Relaxed point defects in Zn2SnGeN4 (Pmn21)

Each is one defect in a periodic cell, named by the atoms that it adds and removes. Nearby atoms may have rearranged, and its site needn't be the most stable one. Unless it was free, the lattice is the bulk crystal's, which may come from another functional.

Zn in place of one Ge atom (Ge7N32Sn8Zn17, charge -2), relaxed in r2SCAN:
64
Lattice="6.487 5.7021 -5.3347 6.487 -5.7021 -5.3347 -6.487 5.7021 -5.3347" pbc="T T T"
N 6.488 3.845 -14.13
N 4.762 6.666 -13.965
Zn 4.856 4.757 -13.327
Ge 3.246 7.578 -13.338
N 3.255 1.859 -11.461
N 9.721 1.859 -11.461
N 3.263 7.579 -11.47
N 1.627 4.798 -11.351
N 6.488 2.046 -11.276
N 4.98 4.716 -11.295
Zn 11.374 0.948 -10.683
Zn 1.602 0.951 -10.683
Zn 4.872 0.956 -10.673
Zn 8.105 0.956 -10.673
Sn 3.218 3.782 -10.685
Ge 6.488 3.827 -10.662
Zn 0 3.857 -10.66
Zn 1.636 6.627 -10.677
Zn 4.878 6.64 -10.681
Ge 0.001 9.531 -10.669
N 6.488 -1.868 -8.793
N 6.489 3.84 -8.787
N 0.001 3.868 -8.67
N 3.234 -2.056 -8.613
N 9.742 -2.056 -8.613
N 1.727 0.964 -8.631
N 4.773 0.987 -8.643
N 8.204 0.987 -8.644
N 3.254 3.652 -8.607
N -1.72 6.679 -8.626
N 1.723 6.678 -8.626
N 4.758 6.675 -8.649
Zn 1.633 -0.946 -7.993
Zn 4.859 -0.949 -7.982
Zn 8.119 -0.948 -7.983
Ge 3.243 1.874 -8.003
Sn 6.489 1.938 -7.99
Sn 0.001 1.975 -8.021
Zn -1.614 4.743 -8.002
Zn 1.616 4.744 -8.002
Zn 4.853 4.761 -8.013
Ge -3.243 7.572 -7.995
Sn 0.002 7.639 -8.011
Ge 3.246 7.572 -7.995
N 3.226 1.877 -6.134
N 1.509 -0.985 -5.961
N 4.862 -0.904 -6.015
N -4.956 4.708 -5.971
N 4.958 4.708 -5.972
N 6.487 -3.773 -5.944
N 0.001 2.034 -5.928
N 6.488 2.045 -5.923
N -1.526 4.739 -5.939
N 1.528 4.739 -5.939
Sn 3.271 -1.921 -5.351
Zn 1.612 0.938 -5.346
Zn 4.853 0.926 -5.342
Sn -3.238 3.76 -5.337
Ge 0.001 3.819 -5.328
Sn 3.24 3.76 -5.337
N 3.236 -2.048 -3.273
N 1.731 0.974 -3.314
Zn 1.636 -0.94 -2.677
Sn 0 1.937 -2.625

Zn in place of one Sn atom (Ge8N32Sn7Zn17, charge -2), relaxed in r2SCAN:
64
Lattice="6.487 5.7021 -5.3347 6.487 -5.7021 -5.3347 -6.487 5.7021 -5.3347" pbc="T T T"
N 6.489 3.832 -14.125
N 4.781 6.69 -13.957
Zn 4.876 4.818 -13.353
Ge 3.292 7.559 -13.345
N 3.243 1.857 -11.461
N 9.735 1.858 -11.462
N 3.228 7.564 -11.462
N 6.49 2.047 -11.268
N 1.526 4.72 -11.309
N 4.964 4.721 -11.3
Zn 4.868 0.941 -10.662
Zn 8.113 0.941 -10.661
Sn 3.243 3.759 -10.667
Ge 6.489 3.834 -10.666
Zn 1.623 6.635 -10.67
Zn 4.91 6.678 -10.732
Ge 0.002 9.537 -10.661
Zn 1.591 0.971 -10.605
Zn 11.389 0.972 -10.606
Ge 0.002 3.813 -10.619
N 6.489 -1.841 -8.803
N 0.002 3.817 -8.791
N 6.489 3.849 -8.791
N 3.237 -2.054 -8.605
N 9.741 -2.054 -8.606
N 1.711 0.987 -8.622
N 4.775 0.983 -8.625
N 8.204 0.983 -8.624
N 3.259 3.657 -8.6
N -1.719 6.665 -8.625
N 1.722 6.664 -8.626
N 4.764 6.674 -8.649
Zn 1.613 -0.884 -8.017
Zn 4.858 -0.945 -8.013
Zn 8.12 -0.945 -8.012
Zn 0.003 1.944 -7.991
Ge 3.201 1.856 -8.01
Sn 6.489 1.945 -7.999
Zn -1.581 4.699 -8.015
Zn 1.584 4.7 -8.015
Zn 4.854 4.764 -8.005
Ge -3.243 7.568 -7.999
Sn 0.002 7.635 -8.005
Ge 3.246 7.568 -7.999
N 3.264 1.861 -6.127
N 6.49 -3.649 -5.971
N 1.527 -0.981 -5.965
N 4.965 -0.981 -5.975
N -4.967 4.736 -5.964
N -1.524 4.734 -5.963
N 1.528 4.734 -5.963
N 4.97 4.738 -5.964
N 0.002 2.047 -5.942
N 6.489 2.048 -5.927
Zn 1.581 0.976 -5.397
Ge 0.002 3.786 -5.359
Sn 3.249 -1.942 -5.333
Zn 4.87 0.933 -5.335
Sn -3.242 3.761 -5.342
Sn 3.246 3.761 -5.343
N 3.231 -2.045 -3.266
N 1.726 0.972 -3.315
Zn 1.636 -0.938 -2.67
Sn 0.002 1.952 -2.696

Zn in place of one Sn atom (Ge8N32Sn7Zn17, charge -1, atomic moments summing to 0.8 μB), relaxed in r2SCAN:
64
Lattice="6.487 5.7021 -5.3347 6.487 -5.7021 -5.3347 -6.487 5.7021 -5.3347" pbc="T T T"
N 6.489 3.834 -14.128
N 4.789 6.689 -13.957
Zn 4.879 4.813 -13.355
Ge 3.296 7.566 -13.339
N 3.24 1.851 -11.459
N 9.738 1.852 -11.459
N 3.24 7.562 -11.456
N 6.49 2.043 -11.264
N 1.526 4.722 -11.305
N 4.966 4.722 -11.302
Zn 4.867 0.941 -10.663
Zn 8.113 0.941 -10.663
Sn 3.245 3.758 -10.676
Ge 6.489 3.83 -10.669
Zn 1.625 6.635 -10.668
Zn 4.914 6.666 -10.728
Ge 0.002 9.536 -10.666
Zn 1.59 0.967 -10.611
Zn 11.388 0.967 -10.611
Ge 0.002 3.812 -10.632
N 6.489 -1.84 -8.802
N 0.002 3.807 -8.791
N 6.489 3.849 -8.79
N 4.767 6.676 -8.652
N 3.237 -2.051 -8.601
N 9.741 -2.051 -8.601
N 1.703 0.987 -8.622
N 4.765 0.983 -8.623
N 8.214 0.983 -8.623
N 3.247 3.661 -8.604
N -1.718 6.663 -8.625
N 1.721 6.664 -8.625
Zn 1.611 -0.889 -8.02
Zn 4.858 -0.944 -8.01
Zn 8.12 -0.944 -8.009
Zn 0.002 1.946 -7.994
Ge 3.196 1.864 -8.004
Sn 6.489 1.943 -8
Zn -1.583 4.71 -8.008
Zn 1.585 4.711 -8.009
Zn 4.852 4.768 -8.007
Ge -3.244 7.567 -7.997
Sn 0.002 7.638 -8.002
Ge 3.247 7.567 -7.997
N 3.252 1.86 -6.121
N 6.489 -3.653 -5.967
N 1.525 -0.981 -5.967
N 4.965 -0.98 -5.97
N 0.003 2.053 -5.959
N -4.966 4.735 -5.968
N -1.524 4.732 -5.965
N 1.529 4.732 -5.965
N 4.969 4.735 -5.968
N 6.49 2.044 -5.929
Zn 1.578 0.964 -5.393
Ge 0.003 3.797 -5.356
Sn 3.246 -1.944 -5.342
Zn 4.867 0.933 -5.333
Sn -3.244 3.766 -5.339
Sn 3.248 3.766 -5.339
N 3.243 -2.041 -3.269
N 1.724 0.974 -3.317
Zn 1.639 -0.934 -2.672
Sn 0.002 1.952 -2.691

Ge in place of one N atom (Ge9N31Sn8Zn16, charge +1), loosely relaxed in r2SCAN:
64
Lattice="6.487 5.7021 -5.3347 6.487 -5.7021 -5.3347 -6.487 5.7021 -5.3347" pbc="T T T"
N 6.462 3.862 -14.124
N 4.697 6.646 -14.096
Zn 4.828 4.775 -13.357
N 3.209 1.852 -11.474
N 9.721 1.857 -11.472
N 3.326 7.584 -11.464
N 6.467 2.055 -11.271
N 4.895 4.632 -11.321
N 1.533 4.78 -11.314
Zn 1.584 0.923 -10.785
Zn 11.341 0.922 -10.782
Sn 3.167 3.707 -10.657
Ge 6.467 3.823 -10.671
Zn 1.596 6.68 -10.672
Zn 4.836 1.025 -10.649
Zn 8.098 1.028 -10.645
Zn 4.53 6.361 -10.494
N -0.019 3.9 -8.892
N 1.744 0.944 -8.763
N 6.468 3.865 -8.806
N 6.465 -1.722 -8.71
N -1.738 6.705 -8.652
N 3.231 -2.033 -8.614
N 9.699 -2.033 -8.614
N 4.737 1.024 -8.616
N 8.196 1.024 -8.612
N 3.191 3.67 -8.588
N 1.694 6.705 -8.648
N 4.715 6.67 -8.558
Sn -0.023 1.933 -8.306
Zn 1.611 -0.929 -8.029
Zn 4.795 -0.889 -7.99
Zn 8.134 -0.89 -7.991
Ge 3.185 1.88 -8.029
Ge 9.747 1.881 -8.025
Sn 6.466 1.966 -8.003
Zn 4.838 4.728 -7.996
Zn -1.617 4.784 -8.013
Zn 1.577 4.784 -8.008
Ge -3.24 7.604 -7.992
Ge 3.196 7.605 -7.989
Sn -0.023 7.664 -8.003
N 3.121 1.886 -6.134
N 6.463 -3.607 -5.992
N 1.547 -1.064 -5.991
N 4.91 -0.922 -5.98
N -4.989 4.693 -5.983
N 4.946 4.692 -5.984
N -1.572 4.849 -5.967
N 1.529 4.851 -5.964
Ge -0.029 1.84 -5.868
N 6.465 2.044 -5.932
Ge 6.465 -1.8 -5.413
Sn 3.274 -1.99 -5.321
Zn 4.845 0.979 -5.341
Sn -3.241 3.809 -5.335
Sn 3.199 3.81 -5.335
Ge 6.466 3.828 -5.319
Ge -0.021 4.07 -5.258
Zn 1.909 0.671 -5.172
N 3.253 -2.031 -3.252
N 1.728 0.97 -3.232
Zn 1.609 -0.969 -2.659
Sn -0.022 2.001 -2.742

Ge in place of one N atom (Ge9N31Sn8Zn16, charge +3), loosely relaxed in r2SCAN:
64
Lattice="6.487 5.7021 -5.3347 6.487 -5.7021 -5.3347 -6.487 5.7021 -5.3347" pbc="T T T"
N 4.708 6.605 -14.165
N 6.478 3.85 -14.132
Zn 4.841 4.761 -13.381
N 3.239 1.796 -11.511
N 9.694 1.91 -11.455
N 3.715 7.68 -11.525
N 6.489 2.047 -11.269
N 4.901 4.65 -11.335
N 1.545 4.757 -11.288
Zn 1.612 0.894 -10.784
Zn 11.313 0.917 -10.826
Zn 4.863 1.035 -10.662
Sn 3.165 3.64 -10.673
Ge 6.466 3.823 -10.669
Zn 8.121 1.018 -10.638
Zn 1.473 6.597 -10.593
Zn 4.376 6.171 -10.298
N 0 3.863 -8.865
N 1.785 0.924 -8.751
N 6.474 3.859 -8.812
N -1.728 6.688 -8.665
N 3.243 -2.022 -8.605
N 9.711 -2.048 -8.608
N 6.496 -1.702 -8.602
N 4.768 1.013 -8.64
N 8.236 1.018 -8.587
N 3.208 3.661 -8.606
N 1.713 6.689 -8.624
N 4.728 6.683 -8.497
Sn 0.006 1.856 -8.394
Ge 9.805 1.89 -8.097
Zn -1.601 4.779 -8.051
Zn 1.606 -0.941 -8.025
Zn 4.781 -0.869 -7.951
Ge 3.224 1.877 -8.022
Sn 6.495 1.962 -8.009
Zn 4.855 4.686 -7.97
Zn 1.589 4.752 -8.005
Ge 3.189 7.631 -7.964
Sn -0.028 7.66 -8.002
Zn 8.206 -0.879 -7.947
N 3.171 1.878 -6.145
N 6.486 -3.627 -5.955
N 1.484 -0.971 -5.997
N 4.923 -0.925 -5.962
Ge -0.744 2.121 -6.039
N -4.983 4.683 -6.016
N 4.955 4.681 -5.987
N -1.518 4.8 -5.976
N 6.515 2.042 -5.941
N 1.515 4.774 -5.949
Ge 6.458 -1.82 -5.393
Zn 4.858 0.982 -5.353
Sn 3.234 -1.912 -5.327
Zn 1.782 0.818 -5.28
Sn -3.26 3.845 -5.312
Sn 3.232 3.774 -5.325
Ge 6.476 3.823 -5.324
Ge 0.004 4.191 -5.079
N 3.257 -2.011 -3.262
N 1.684 1 -3.321
Zn 1.607 -0.946 -2.7
Ge 3.242 1.877 -2.703
Sn -0.009 2.004 -2.688

Ge in place of one N atom (Ge9N31Sn8Zn16, charge +5), loosely relaxed in r2SCAN:
64
Lattice="6.487 5.7021 -5.3347 6.487 -5.7021 -5.3347 -6.487 5.7021 -5.3347" pbc="T T T"
N 6.512 3.828 -14.102
N 4.75 6.648 -13.949
Zn 4.885 4.756 -13.332
Ge 3.271 7.564 -13.283
N 3.233 1.786 -11.465
N 9.745 1.757 -11.494
N 3.26 7.569 -11.41
N 6.387 2.095 -11.272
N 4.969 4.751 -11.319
N 1.519 4.671 -11.214
Zn 1.607 6.614 -10.898
Sn 3.313 3.685 -10.755
Zn 4.852 6.616 -10.669
Zn 1.604 0.937 -10.65
Zn 4.828 0.926 -10.627
Zn 11.442 0.912 -10.608
Ge 6.462 3.894 -10.64
Ge 0.044 9.531 -10.622
Zn 7.766 1.41 -10.205
N 6.479 -1.879 -8.769
N -0.108 3.784 -8.848
N 6.472 3.844 -8.774
Zn 1.593 4.633 -8.75
N 4.805 6.681 -8.653
N 3.229 -1.995 -8.644
N 1.703 0.964 -8.63
N 4.748 0.983 -8.613
N 3.274 3.643 -8.648
N -1.715 6.64 -8.634
N 9.727 -2.078 -8.542
N 8.158 0.972 -8.44
N 1.779 6.572 -8.298
Ge 3.369 7.688 -8.094
Zn 8.114 -0.978 -7.97
Zn 1.618 -0.929 -7.978
Zn 4.838 -0.906 -8.008
Sn -0.011 1.91 -8.023
Ge 3.21 1.864 -8.017
Zn -1.647 4.736 -8.017
Zn 4.855 4.761 -8.018
Ge -3.247 7.496 -7.984
Sn -0.049 7.648 -7.998
Sn 6.373 1.999 -7.873
Ge 2.313 5.837 -6.573
N 3.236 1.824 -6.14
N 6.478 -3.704 -5.958
N 1.532 -1.017 -5.961
N 4.916 -1.023 -6.005
N -4.989 4.746 -5.989
N -1.522 4.736 -5.98
N 5 4.714 -5.967
N 0.046 2.024 -5.948
N 6.471 2.025 -5.823
Ge 6.416 -1.946 -5.391
Sn -3.3 3.796 -5.376
Sn 3.232 -1.935 -5.288
Zn 1.638 0.9 -5.341
Zn 4.858 0.869 -5.309
Sn 3.441 3.603 -5.229
Ge -0.271 3.651 -5.221
N 1.747 0.925 -3.33
N 3.221 -2.084 -3.243
Zn 1.611 -0.967 -2.678
Sn 0.065 1.87 -2.664

Ge in place of one N atom (Ge9N31Sn8Zn16, charge -1), loosely relaxed in r2SCAN:
64
Lattice="6.487 5.7021 -5.3347 6.487 -5.7021 -5.3347 -6.487 5.7021 -5.3347" pbc="T T T"
N 6.501 3.838 -14.11
N 4.765 6.688 -13.964
Zn 4.887 4.773 -13.344
Ge 3.263 7.599 -13.307
N 3.251 1.768 -11.462
N 9.781 1.974 -11.451
N 3.242 7.569 -11.451
N 6.436 2.154 -11.256
N 1.531 4.684 -11.33
N 4.945 4.762 -11.316
Sn 3.275 3.694 -10.781
Zn 1.61 6.635 -10.767
Zn 4.908 0.902 -10.667
Zn 11.323 0.923 -10.664
Ge 6.465 3.909 -10.652
Zn 1.614 0.931 -10.639
Zn 4.8 6.619 -10.63
Ge 0.024 9.533 -10.643
Zn 8.12 1.28 -10.523
N -0.037 3.806 -8.874
N 6.485 3.881 -8.782
N 1.747 6.766 -8.759
N 6.432 -1.936 -8.718
N 3.307 3.595 -8.728
N 3.23 -2.024 -8.576
N 1.716 0.976 -8.608
N 4.785 0.963 -8.638
N -1.677 6.645 -8.613
N 4.737 6.65 -8.599
N 9.784 -2.096 -8.522
N 8.2 1.024 -8.54
Zn 1.683 4.741 -8.392
Zn 8.108 -0.969 -8.09
Zn 1.618 -0.937 -7.974
Zn 4.847 -0.943 -7.997
Ge 3.259 1.861 -8.002
Sn 0 1.957 -7.974
Sn 6.459 1.978 -7.987
Zn -1.595 4.732 -7.961
Zn 4.814 4.732 -7.976
Ge -3.217 7.518 -7.986
Sn 0.039 7.631 -7.981
Ge 3.238 7.598 -7.985
Ge 1.495 4.98 -6.161
N 3.307 1.796 -6.129
N 4.995 -0.949 -5.982
N -4.974 4.733 -5.96
N 5.031 4.714 -5.953
N 6.489 -3.714 -5.933
N 1.523 -0.94 -5.947
N -0.08 1.941 -5.901
N 6.489 2.059 -5.93
N -1.638 4.677 -5.93
Ge 6.476 -1.922 -5.393
Zn 1.625 0.988 -5.351
Sn 3.27 -1.85 -5.322
Zn 4.926 0.933 -5.313
Sn -3.314 3.742 -5.297
Ge -0.13 3.729 -5.266
Sn 3.335 3.709 -5.283
N 3.251 -2.029 -3.261
N 1.74 0.952 -3.313
Zn 1.636 -0.952 -2.654
Sn -0.001 1.864 -2.649

Ge in place of one N atom (Ge9N31Sn8Zn16, charge +4, atomic moments summing to 0.7 μB), loosely relaxed in r2SCAN:
64
Lattice="6.487 5.7021 -5.3347 6.487 -5.7021 -5.3347 -6.487 5.7021 -5.3347" pbc="T T T"
N 6.527 3.826 -14.09
N 4.749 6.657 -13.955
Zn 4.886 4.759 -13.353
Ge 3.262 7.568 -13.287
N 9.713 1.701 -11.457
N 3.213 1.806 -11.494
N 3.264 7.562 -11.413
N 6.326 2.154 -11.272
N 4.976 4.796 -11.33
N 1.524 4.668 -11.223
Zn 1.614 6.606 -10.89
Sn 3.332 3.698 -10.779
Zn 1.599 0.936 -10.666
Zn 4.872 6.657 -10.664
Zn 4.797 0.937 -10.641
Zn 11.429 0.9 -10.63
Ge 6.461 3.925 -10.639
Ge 0.081 9.527 -10.609
Zn 7.645 1.35 -10.197
N 6.485 -1.862 -8.775
N -0.087 3.788 -8.843
N 6.492 3.85 -8.772
N 3.312 3.619 -8.684
Zn 1.637 4.609 -8.74
N 4.798 6.67 -8.651
N 3.231 -2.053 -8.603
N 9.736 -2.067 -8.6
N 1.705 0.959 -8.637
N 4.759 0.964 -8.615
N -1.724 6.641 -8.638
N 8.145 0.982 -8.429
N 1.742 6.54 -8.271
Zn 8.126 -0.977 -7.987
Zn 1.633 -0.939 -7.971
Zn 4.837 -0.929 -7.998
Sn -0.011 1.91 -8.018
Ge 3.22 1.854 -8.028
Zn -1.647 4.737 -8.018
Zn 4.869 4.76 -8.005
Sn -0.061 7.648 -7.989
Ge 3.342 7.616 -8.034
Sn 6.37 2.011 -7.857
Ge 2.13 5.755 -6.48
N 3.257 1.839 -6.151
N 6.473 -3.702 -5.97
N 1.538 -0.996 -5.953
N 4.903 -1.043 -5.991
N -4.94 4.73 -5.968
N -1.542 4.748 -5.978
N 5.088 4.71 -5.971
N 0.061 2.075 -5.946
N 6.479 2.016 -5.808
Ge 6.421 -1.947 -5.388
Sn 3.212 -1.985 -5.294
Zn 1.654 0.927 -5.348
Zn 4.845 0.861 -5.311
Sn 3.452 3.67 -5.313
Sn -3.266 3.77 -5.335
Ge -0.182 3.757 -5.258
N 1.735 0.932 -3.334
N 3.231 -2.081 -3.244
Zn 1.631 -0.961 -2.66
Ge 3.233 1.818 -2.681
Sn 0.051 1.889 -2.684

Ge in place of one Zn atom (Ge9N32Sn8Zn15, charge +2), relaxed in r2SCAN:
64
Lattice="6.487 5.7021 -5.3347 6.487 -5.7021 -5.3347 -6.487 5.7021 -5.3347" pbc="T T T"
N 6.487 3.86 -14.125
N 4.756 6.675 -13.967
Zn 4.848 4.755 -13.343
N 9.743 1.87 -11.46
N 3.224 7.582 -11.462
N 3.153 1.802 -11.413
N 6.465 2.054 -11.272
N 1.531 4.724 -11.303
N 4.958 4.722 -11.308
Zn 4.912 0.925 -10.658
Zn 11.31 0.923 -10.66
Ge 1.619 0.971 -10.682
Zn 8.102 0.954 -10.677
Sn 3.252 3.799 -10.654
Ge 6.488 3.835 -10.667
Zn 4.853 6.649 -10.678
Zn 1.611 6.659 -10.662
Ge 0.028 3.845 -10.639
N 6.488 -1.866 -8.787
N 1.716 0.995 -8.768
N 0.012 3.839 -8.782
N 6.484 3.853 -8.793
N 9.728 -2.069 -8.586
N 3.242 -2.039 -8.604
N 4.775 0.965 -8.633
N 8.206 0.971 -8.637
N 3.24 3.655 -8.598
N -1.726 6.676 -8.625
N 1.715 6.676 -8.627
N 4.753 6.673 -8.632
Zn 1.63 -0.968 -8.003
Zn 4.864 -0.952 -7.998
Zn 8.117 -0.944 -8.013
Ge 3.278 1.885 -8.013
Sn 6.496 1.948 -8.01
Ge 9.717 1.876 -8.001
Sn -0.038 1.953 -7.987
Zn -1.629 4.755 -8.008
Zn 1.632 4.767 -7.982
Zn 4.857 4.757 -8
Ge 3.233 7.578 -7.995
Sn 0 7.651 -8.006
N 3.234 1.832 -6.152
N 1.523 -0.97 -5.983
N 4.992 -1.008 -5.962
N -1.512 4.729 -5.972
N 1.53 4.729 -5.953
N 4.947 4.727 -5.964
N 6.582 -3.734 -5.905
N 0.002 2.039 -5.932
N 6.507 2.089 -5.938
N -4.962 4.865 -5.92
Sn 3.243 -1.935 -5.332
Zn 1.612 0.933 -5.344
Zn 4.885 0.941 -5.348
Sn 3.232 3.74 -5.335
Sn -3.211 3.761 -5.327
Ge 0.011 3.833 -5.329
Ge 6.454 3.848 -5.312
N 3.238 -2.04 -3.259
N 1.712 0.963 -3.295
Zn 1.626 -0.951 -2.706
Sn -0.014 1.93 -2.714
Ge 3.231 1.853 -2.687

Sn in place of one N atom (Ge8N31Sn9Zn16, charge +1), relaxed in r2SCAN:
64
Lattice="6.487 5.7021 -5.3347 6.487 -5.7021 -5.3347 -6.487 5.7021 -5.3347" pbc="T T T"
N 6.463 3.87 -14.117
N 4.675 6.634 -14.134
Zn 4.825 4.782 -13.354
N 3.214 1.849 -11.472
N 9.72 1.853 -11.472
N 3.328 7.591 -11.466
N 6.47 2.066 -11.269
N 4.874 4.615 -11.318
N 1.542 4.79 -11.322
Zn 1.595 0.905 -10.819
Zn 11.332 0.903 -10.818
Ge 6.466 3.832 -10.668
Zn 1.586 6.689 -10.673
Zn 4.841 1.046 -10.638
Zn 8.098 1.043 -10.638
Sn 3.149 3.689 -10.648
Ge -0.022 9.526 -10.647
Zn 4.395 6.298 -10.438
N -0.018 3.925 -8.923
N 1.768 0.933 -8.8
N 6.469 3.871 -8.804
N 6.465 -1.701 -8.689
N -1.731 6.71 -8.65
N 1.69 6.709 -8.65
N 3.231 -2.03 -8.615
N 9.699 -2.031 -8.616
N 4.74 1.033 -8.61
N 8.193 1.033 -8.61
N 3.183 3.669 -8.581
N 4.697 6.667 -8.533
Sn -0.022 1.933 -8.446
Zn 1.615 -0.92 -8.025
Zn 4.785 -0.879 -7.992
Zn 8.146 -0.879 -7.993
Ge 3.181 1.877 -8.027
Ge 9.751 1.879 -8.027
Sn 6.467 1.972 -7.998
Zn 4.835 4.72 -7.992
Zn -1.606 4.79 -8.006
Zn 1.571 4.788 -8.004
Ge -3.227 7.612 -7.983
Ge 3.184 7.614 -7.982
Sn -0.019 7.671 -7.998
N 3.115 1.887 -6.132
N 6.463 -3.601 -5.998
N 1.567 -1.082 -5.985
N 4.901 -0.913 -5.986
N -4.99 4.678 -5.984
N 4.947 4.677 -5.987
N -1.577 4.88 -5.961
N 1.537 4.877 -5.962
Sn -0.027 1.743 -5.878
N 6.464 2.044 -5.929
Ge 6.466 -1.778 -5.442
Sn 3.29 -2.01 -5.312
Zn 4.854 0.985 -5.339
Sn -3.234 3.815 -5.334
Sn 3.193 3.812 -5.336
Ge -0.02 4.113 -5.245
Zn 2.034 0.606 -5.106
N 3.265 -2.029 -3.244
N 1.745 0.967 -3.198
Sn -0.023 2.004 -2.757
Zn 1.611 -0.978 -2.653

Sn in place of one N atom (Ge8N31Sn9Zn16, charge +3), loosely relaxed in r2SCAN:
64
Lattice="6.487 5.7021 -5.3347 6.487 -5.7021 -5.3347 -6.487 5.7021 -5.3347" pbc="T T T"
N 6.529 3.836 -14.099
N 4.759 6.67 -13.953
Zn 4.908 4.78 -13.342
Ge 3.272 7.576 -13.28
N 3.229 1.771 -11.483
N 9.685 1.808 -11.375
N 3.251 7.539 -11.412
N 5.003 4.798 -11.317
N 6.389 2.13 -11.241
N 1.543 4.653 -11.2
Zn 1.606 6.617 -10.874
Sn 3.379 3.665 -10.807
Zn 1.599 0.929 -10.655
Zn 4.836 0.911 -10.635
Zn 11.374 0.898 -10.642
Ge 6.485 3.928 -10.625
Zn 4.863 6.665 -10.628
Ge 0.095 9.533 -10.628
Zn 7.994 1.548 -10.322
Zn 1.644 4.66 -8.986
N 6.481 -1.86 -8.791
N -0.092 3.794 -8.848
N 6.497 3.844 -8.764
N 3.304 3.628 -8.692
N 1.709 0.971 -8.622
N 4.754 0.963 -8.619
N -1.719 6.642 -8.637
N 4.749 6.661 -8.604
N 3.211 -2.09 -8.55
N 9.766 -2.078 -8.539
N 8.177 0.979 -8.499
N 1.695 6.549 -8.32
Zn 8.128 -0.978 -8.027
Zn 1.634 -0.933 -7.96
Zn 4.835 -0.946 -8.021
Sn -0.007 1.919 -7.991
Ge 3.23 1.861 -8.005
Zn -1.659 4.742 -7.981
Zn 4.871 4.749 -7.975
Sn -0.071 7.673 -7.977
Sn 6.408 1.969 -7.922
Ge 3.28 7.574 -7.933
Sn 1.696 5.26 -6.502
N 3.284 1.821 -6.131
N 6.466 -3.724 -5.978
N 4.949 -0.997 -6.007
N -4.927 4.73 -5.953
N -1.673 4.723 -5.951
N 5.125 4.715 -5.959
N 1.541 -0.956 -5.939
N 6.499 2.026 -5.859
N 0.012 2.079 -5.922
Ge 6.41 -1.974 -5.407
Sn 3.257 -1.888 -5.293
Zn 4.889 0.895 -5.319
Zn 1.637 0.977 -5.344
Sn -3.305 3.727 -5.28
Sn 3.515 3.668 -5.27
Ge -0.193 3.839 -5.31
N 1.719 0.941 -3.322
N 3.227 -2.067 -3.242
Ge 3.231 1.806 -2.671
Sn 0.014 1.903 -2.703
Zn 1.63 -0.953 -2.636

Sn in place of one N atom (Ge8N31Sn9Zn16, charge +5), loosely relaxed in r2SCAN:
64
Lattice="6.487 5.7021 -5.3347 6.487 -5.7021 -5.3347 -6.487 5.7021 -5.3347" pbc="T T T"
N 6.489 3.864 -14.129
N 4.797 6.707 -13.972
Zn 4.901 4.764 -13.319
Ge 3.266 7.587 -13.318
N 3.246 7.556 -11.463
N 3.234 1.839 -11.445
N 9.744 1.84 -11.447
N 4.954 4.707 -11.305
N 6.488 2.058 -11.228
N 1.399 4.694 -11.103
Zn 11.382 0.949 -10.69
Zn 1.595 0.95 -10.689
Sn 3.249 3.738 -10.667
Zn 4.793 6.59 -10.7
Zn 1.623 6.727 -10.715
Ge 0.002 9.551 -10.66
Zn 4.882 1.008 -10.63
Zn 8.096 1.01 -10.63
Ge 6.489 3.843 -10.645
Sn 0.006 4.604 -9.376
N 6.489 3.863 -8.776
N 4.652 6.566 -8.696
N 3.178 -2.088 -8.56
N 9.797 -2.086 -8.557
N 6.487 -1.971 -8.563
N 1.691 1.005 -8.637
N 4.761 1.02 -8.604
N 8.215 1.02 -8.604
N 3.187 3.656 -8.593
N -1.653 6.623 -8.615
N 1.651 6.619 -8.615
Zn 4.674 -0.869 -8.27
Zn 8.299 -0.868 -8.269
Zn 1.588 -0.938 -7.983
Ge 3.224 1.884 -7.983
Sn 6.488 1.973 -7.978
Zn 4.849 4.684 -7.98
Ge -3.237 7.544 -7.968
Ge 3.24 7.542 -7.969
Sn 0 1.844 -7.864
Sn 0 7.717 -7.94
Zn -1.989 4.891 -7.659
Zn 1.997 4.889 -7.653
Ge 6.487 -1.977 -6.596
N 6.488 -3.754 -6.17
N 3.243 1.854 -6.128
N 1.537 -0.995 -5.97
N -4.962 4.734 -5.96
N 4.965 4.733 -5.959
N 6.488 2.062 -5.917
N 5.092 -1.009 -5.764
N 0.001 2.028 -5.796
N -1.546 4.723 -5.761
N 1.55 4.725 -5.758
Zn 1.695 0.888 -5.365
Zn 4.866 1.026 -5.378
Sn 3.242 -1.965 -5.332
Sn -3.317 3.713 -5.284
Sn 3.32 3.713 -5.282
Ge 0.002 3.824 -5.241
N 1.838 0.866 -3.36
N 3.304 -2.045 -3.258
Sn 0.001 1.554 -2.882
Zn 1.642 -1.018 -2.647
